Relaxed crystal structures

Zr4InN2 (P63/mmc), relaxed in r2SCAN:
{"group": "P6_3/mmc", "cell": {"a": 3.307, "c": 25.252}, "sites": [["Zr", "4f", "1/3", "2/3", 0.0538], ["Zr", "4f", "1/3", "2/3", 0.6521], ["In", "2c", "1/3", "2/3", 0.25], ["N", "4e", 0, 0, 0.1038]]}
